Relaxed surfaces of Dy2CaWTa2N6 (C2221)

Miller indices refer to the conventional cell with roughly a = 9.4 Å, b = 5.4 Å, c = 11.1 Å. A slab's termination, or an adsorbate's site, needn't be the most stable one. Unless it was free, the lattice is the bulk crystal's, which may come from another functional.

A (001) slab (4 Ca, 8 Dy, 24 N, 8 Ta and 4 W atoms), relaxed in r2SCAN with the first 18 atoms held:
48
Lattice="5.4121 0 0 -0.0042 9.3716 0 0 0 26.4756" pbc="T T F"
N 4.521 1.559 11.73
N 1.801 3.132 11.735
N 4.504 4.677 11.732
N 1.813 6.245 11.73
N 4.505 7.818 11.735
N 1.796 9.363 11.732
Ca 2.709 1.56 13.238
Dy 0.001 3.122 13.238
Dy 2.707 4.684 13.238
Ca 0.001 6.246 13.238
Dy 2.705 7.808 13.238
Dy -0.001 9.37 13.238
N 0.893 1.559 14.74
N 3.612 3.131 14.744
N 0.908 4.677 14.745
N 3.597 6.245 14.74
N 0.904 7.817 14.744
N 3.612 9.363 14.745
Ca 2.687 7.84 7.782
Dy 2.71 1.742 7.942
Dy 5.395 6.037 7.928
N 1.828 0.075 9.167
N 4.472 1.585 9.224
N 1.779 6.239 9.181
N 4.505 7.72 9.171
N 1.79 3.108 9.254
N 4.496 4.682 9.259
W 0.853 1.558 10.441
Ta 0.891 7.84 10.436
Ta 3.638 9.362 10.438
Ta 3.625 3.151 10.465
Ta 0.922 4.657 10.462
W 3.578 6.224 10.468
Ta 4.475 1.583 16.035
W 1.809 3.075 16.033
Ta 4.544 4.712 16.016
Ta 1.769 6.283 16.014
W 4.488 7.763 15.991
Ta 1.855 0.003 16.052
N 3.604 6.281 17.22
N 0.867 7.8 17.22
N 3.654 9.317 17.235
N 0.857 1.48 17.315
N 3.592 3.197 17.312
N 0.938 4.668 17.288
Dy 2.717 4.894 18.543
Dy 5.36 9.158 18.534
Ca 0.016 3.082 18.699

A (001) slab (4 Ca, 8 Dy, 24 N, 8 Ta and 4 W atoms), relaxed in r2SCAN:
48
Lattice="5.41 0 0 0 9.3753 0 0 0 26.4756" pbc="T T F"
Ca 0.068 3.121 7.809
Dy 0.049 0.009 7.947
Dy 0.066 6.225 7.943
N 1.79 0 9.246
N 4.523 1.546 9.171
N 4.546 4.693 9.177
N 4.511 7.81 9.16
N 1.768 3.155 9.283
N 1.773 6.226 9.259
W 3.567 0.003 10.425
Ta 3.57 3.127 10.398
Ta 3.574 6.246 10.424
Ta 0.937 1.579 10.472
W 0.926 4.68 10.49
Ta 0.933 7.807 10.49
N 4.502 1.558 11.701
N 4.492 4.684 11.716
N 4.485 7.827 11.704
N 1.816 3.145 11.761
N 1.824 6.247 11.756
N 1.82 9.366 11.753
Dy 5.399 0.004 13.209
Dy 5.393 3.124 13.197
Ca 5.399 6.256 13.218
Ca 2.716 1.569 13.258
Dy 2.716 4.691 13.267
Dy 2.722 7.812 13.279
N 0.881 1.56 14.72
N 0.885 4.678 14.723
N 0.889 7.833 14.714
N 3.63 3.14 14.772
N 3.613 6.245 14.775
N 3.623 9.371 14.76
Ta 1.772 3.119 15.986
Ta 1.768 6.267 16.004
W 1.779 9.367 15.986
Ta 4.541 1.559 16.051
W 4.548 4.691 16.051
Ta 4.545 7.814 16.078
N 0.932 1.538 17.217
N 0.915 4.688 17.229
N 0.937 7.843 17.193
N 3.569 0.005 17.299
N 3.604 3.122 17.316
N 3.592 6.234 17.305
Dy 2.639 1.538 18.532
Dy 2.656 4.697 18.528
Ca 2.637 7.809 18.666

A (001) slab (2 Ca, 4 Dy, 12 N, 4 Ta and 2 W atoms), relaxed in r2SCAN with the first 12 atoms held:
24
Lattice="5.41 0 0 -2.705 4.6876 0 0 0 24.973" pbc="T T F"
W 3.603 0 10.454
Ta 0.903 1.567 10.454
Ta 3.608 3.121 10.454
N -0.893 1.564 11.732
N 1.8 3.137 11.73
N -0.908 4.682 11.735
Dy 0 0.003 13.238
Ca 2.705 1.567 13.238
Dy 0 3.128 13.238
N 0.893 1.564 14.744
N -1.8 3.137 14.745
N 0.908 4.682 14.74
Ca -0.002 3.106 7.413
Dy 2.706 1.532 7.75
Dy 2.697 4.662 7.752
N -0.895 1.564 9.178
N 1.788 3.118 9.175
N -0.898 4.668 9.179
W -0.883 4.667 16.108
Ta 4.503 1.493 16.168
Ta 1.851 3.068 16.164
N 0.986 1.365 17.111
N -1.674 3.028 17.127
N 0.899 4.498 17.127

A (010) slab (8 Ca, 16 Dy, 48 N, 16 Ta and 8 W atoms), relaxed in r2SCAN:
96
Lattice="9.3753 0 0 0 11.1356 0 0 0 27.0692" pbc="T T F"
Ta 3.084 8.342 7.973
W 0 8.352 8.032
Ta 6.292 8.362 7.973
N 1.576 7.046 8.599
N 7.79 7.035 8.581
N 4.686 7.062 8.558
N 4.69 9.642 8.558
N 1.585 9.668 8.581
N 7.8 9.657 8.599
Ca 6.254 0.16 9.25
Ca 3.121 5.408 9.25
Dy 0 0.026 9.392
Dy 3.139 0.028 9.416
Dy 0 5.542 9.392
Dy 6.237 5.54 9.416
N 1.552 1.477 10.398
N 4.655 1.463 10.429
N 7.871 1.488 10.432
N 1.504 4.08 10.432
N 4.72 4.105 10.429
N 7.824 4.091 10.398
Ta 7.787 8.349 10.45
Ta 1.588 8.355 10.45
W 4.688 8.352 10.429
N 0.008 7.049 11.247
N 9.367 9.655 11.247
W 0 2.784 11.284
Ta 3.113 2.763 11.273
Ta 6.262 2.805 11.273
N 6.241 7.045 11.254
N 3.121 7.069 11.282
N 6.254 9.634 11.282
N 3.134 9.658 11.254
Dy 1.565 5.59 12.162
Dy 4.671 5.597 12.167
Ca 7.814 5.586 12.185
Ca 1.561 11.118 12.185
Dy 4.704 11.107 12.167
Dy 7.811 11.114 12.162
N 6.25 1.511 13.043
N 3.125 4.056 13.043
N 3.139 1.515 13.058
N 9.367 1.51 13.06
N 0.009 4.058 13.06
N 6.237 4.053 13.058
Ta 6.26 8.349 13.123
W 0 8.352 13.12
Ta 3.116 8.354 13.123
Ta 1.572 2.787 13.947
W 4.688 2.784 13.949
Ta 7.803 2.781 13.947
N 1.549 7.082 14.011
N 4.696 7.078 14.009
N 7.813 7.079 14.026
N 1.562 9.624 14.026
N 4.679 9.626 14.009
N 7.826 9.621 14.011
Dy 0.016 0.029 14.903
Dy 3.123 0.022 14.907
Ca 6.249 0.018 14.884
Ca 3.126 5.55 14.884
Dy 6.252 5.546 14.907
Dy 9.359 5.539 14.903
N 1.567 1.502 15.787
N 4.679 1.481 15.822
N 7.822 1.478 15.815
N 1.554 4.09 15.815
N 4.696 4.087 15.822
N 7.809 4.066 15.787
Ta 1.574 8.33 15.796
W 4.688 8.352 15.785
Ta 7.801 8.373 15.796
W 0 2.784 16.64
Ta 3.099 2.787 16.619
Ta 6.276 2.781 16.619
N 0.032 7.031 16.64
N 6.192 7.056 16.638
N 3.184 9.648 16.638
N 9.343 9.673 16.64
N 3.136 7.045 16.671
N 6.239 9.658 16.671
Dy 1.549 5.595 17.653
Dy 4.687 5.594 17.677
Dy 4.688 11.11 17.677
Dy 7.826 11.108 17.653
Ca 7.808 5.727 17.819
Ca 1.567 10.976 17.819
N 0.002 1.494 18.511
N 3.112 1.479 18.471
N 6.273 1.467 18.488
N 3.103 4.1 18.488
N 6.263 4.089 18.471
N 9.373 4.074 18.511
W 4.688 2.784 19.037
Ta 1.604 2.774 19.096
Ta 7.771 2.794 19.096

A (310) slab (8 Ca, 16 Dy, 48 N, 16 Ta and 8 W atoms), relaxed in r2SCAN:
96
Lattice="9.3716 0 0 0 11.1356 0 0 0 27.0745" pbc="T T F"
Ta 3.181 2.774 7.972
W 6.242 2.783 8.043
Ta 9.327 2.781 7.965
N 1.557 1.499 8.562
N 4.661 1.476 8.592
N 7.829 1.465 8.592
N 1.555 4.079 8.551
N 4.673 4.097 8.587
N 7.817 4.093 8.601
Ca 6.242 5.717 9.225
Ca 3.117 10.969 9.239
Dy 3.121 5.603 9.42
Dy 9.366 5.597 9.424
Dy 0.013 11.104 9.422
Dy 6.238 11.115 9.392
W 1.569 2.789 10.426
N 1.578 7.046 10.405
N 7.839 7.03 10.426
N 4.631 7.056 10.432
N 1.553 9.652 10.438
N 4.698 9.652 10.429
N 7.8 9.671 10.38
Ta 4.668 2.785 10.455
Ta 7.808 2.781 10.453
N 0.004 1.488 11.25
N 3.124 1.504 11.283
N 6.231 1.473 11.253
N 3.13 4.095 11.258
N 6.24 4.063 11.291
N 9.356 4.083 11.255
W 3.113 8.337 11.29
Ta 6.243 8.371 11.264
Ta 9.37 8.35 11.274
Dy 1.571 0.03 12.166
Dy 4.669 0.021 12.161
Ca 7.804 0.014 12.186
Ca 1.555 5.548 12.194
Dy 4.691 5.55 12.168
Dy 7.789 5.55 12.172
N 6.238 7.076 13.046
Ta 3.116 2.789 13.126
W 6.245 2.779 13.134
Ta 9.363 2.784 13.116
N 3.128 7.081 13.069
N 9.356 7.083 13.064
N 0.005 9.623 13.06
N 3.12 9.625 13.053
N 6.228 9.622 13.053
W 7.799 8.347 13.941
Ta 1.556 8.357 13.948
N 1.544 1.513 14.006
N 4.688 1.515 14.01
N 7.806 1.508 14.029
N 1.552 4.057 14.021
N 4.667 4.056 14.014
N 7.816 4.055 14.021
Ta 4.68 8.352 13.958
Dy 0.003 5.589 14.913
Dy 3.101 5.598 14.909
Ca 6.239 5.582 14.889
Ca 3.118 11.116 14.881
Dy 6.255 11.118 14.902
Dy 9.353 11.117 14.906
W 1.559 2.769 15.785
Ta 4.674 2.782 15.8
Ta 7.801 2.804 15.81
N 7.813 7.041 15.822
N 1.549 7.072 15.791
N 4.668 7.056 15.825
N 7.804 9.631 15.784
N 1.542 9.663 15.816
N 4.688 9.651 15.82
N 0.041 1.488 16.642
N 6.205 1.462 16.648
N 3.119 4.084 16.637
N 9.346 4.084 16.645
Ta 6.236 8.349 16.622
Ta 0.004 8.353 16.619
W 3.104 8.357 16.649
N 3.094 1.479 16.669
N 6.244 4.103 16.694
Dy 1.551 0.035 17.655
Dy 4.678 0.029 17.65
Dy 4.66 5.536 17.653
Dy 7.806 5.547 17.682
Ca 7.802 0.149 17.85
Ca 1.555 5.402 17.835
N 0.012 7.043 18.483
N 6.214 7.032 18.482
N 3.115 7.066 18.513
N 3.117 9.647 18.524
N 6.227 9.661 18.473
N 9.37 9.665 18.488
W 7.802 8.351 19.031
Ta 1.491 8.342 19.102
Ta 4.717 8.349 19.11

A (011) slab (10 Ca, 20 Dy, 60 N, 20 Ta and 10 W atoms), relaxed in r2SCAN:
120
Lattice="9.3753 0 0 0 12.3802 0 0 0 27.994" pbc="T T F"
N 1.567 6.344 7.857
N 3.338 9.825 8.415
N 9.276 9.84 8.39
Ca 7.805 1.421 8.821
Dy 3.133 7.621 8.827
Dy 0.028 7.691 8.817
Ca 6.24 7.723 8.834
N 6.241 3.207 8.916
N 3.163 3.258 8.928
N 9.348 3.273 8.919
Ta 1.559 4.775 8.931
Dy 4.681 1.422 8.987
Dy 1.546 1.515 9.041
W 4.744 4.651 9.049
Ta 7.738 4.652 8.99
N 6.211 11.992 9.251
N 3.079 12.213 9.321
N 0.059 12.204 9.402
Ta 1.544 10.574 9.539
W 4.572 10.503 9.622
Ta 7.9 10.552 9.595
N 9.366 5.507 10.15
N 3.12 5.502 10.166
N 6.273 5.52 10.183
N 1.563 8.604 10.459
N 7.816 8.626 10.538
N 4.687 8.614 10.567
Ta 3.119 3.538 11.211
Ta 6.262 3.522 11.233
W 9.37 3.547 11.207
N 1.551 2.028 11.344
N 4.694 2.006 11.342
N 7.805 2.016 11.384
Dy 6.257 0.275 11.506
Ca 1.563 6.534 11.549
Dy 4.684 6.529 11.517
Dy 7.827 6.54 11.52
Ca 3.113 0.291 11.567
Dy 9.366 0.324 11.573
N 1.545 10.893 11.694
N 4.705 10.91 11.744
N 7.82 10.916 11.714
W 0.001 9.357 11.946
Ta 3.114 9.36 11.945
Ta 6.261 9.363 11.963
N 1.563 4.308 12.559
N 4.678 4.298 12.559
N 7.823 4.31 12.555
N 3.139 7.443 13.038
N 9.372 7.437 13.033
N 6.245 7.452 13.021
Ta 1.565 2.377 13.607
W 4.685 2.364 13.603
Ta 7.808 2.37 13.613
N 6.237 0.85 13.848
N 0.007 0.843 13.879
N 3.122 0.839 13.871
Dy 3.131 5.288 13.997
Ca 6.254 5.288 13.997
Dy 9.372 5.288 13.997
Dy 1.555 11.478 13.997
Dy 4.683 11.478 13.997
Ca 7.807 11.478 13.997
N 0.007 9.733 14.115
N 3.122 9.737 14.123
N 6.237 9.726 14.146
Ta 1.565 8.199 14.387
W 4.685 8.212 14.391
Ta 7.808 8.206 14.381
N 3.139 3.133 14.957
N 6.245 3.124 14.973
N 9.372 3.139 14.961
N 1.563 6.268 15.435
N 4.678 6.278 15.435
N 7.823 6.266 15.439
W 0.001 1.219 16.048
Ta 3.114 1.216 16.049
Ta 6.261 1.213 16.031
N 4.705 12.046 16.25
N 7.82 12.04 16.28
N 1.545 12.063 16.3
Ca 1.563 4.042 16.445
Ca 3.113 10.285 16.427
Dy 9.366 10.252 16.421
Dy 4.684 4.047 16.477
Dy 7.827 4.036 16.474
Dy 6.257 10.301 16.488
N 1.551 8.548 16.65
N 7.805 8.56 16.61
N 4.694 8.57 16.652
Ta 3.119 7.038 16.783
W 9.37 7.029 16.787
Ta 6.262 7.054 16.761
N 4.687 1.962 17.427
N 7.816 1.949 17.456
N 1.563 1.972 17.535
N 3.12 5.074 17.828
N 6.273 5.056 17.811
N 9.366 5.069 17.844
Ta 7.9 0.024 18.399
W 4.572 0.073 18.372
Ta 1.544 0.002 18.455
N 0.059 10.752 18.592
N 3.079 10.743 18.673
N 6.211 10.964 18.743
W 4.744 5.925 18.945
Ta 7.738 5.924 19.004
Dy 1.546 9.061 18.953
Dy 4.681 9.154 19.007
Ta 1.559 5.801 19.063
N 3.163 7.318 19.066
N 9.348 7.303 19.075
N 6.241 7.368 19.078
Dy 0.028 2.885 19.177
Ca 6.24 2.853 19.161
Dy 3.133 2.955 19.167
Ca 7.805 9.155 19.173
N 9.276 0.736 19.604
N 3.338 0.751 19.579
N 1.567 4.232 20.137
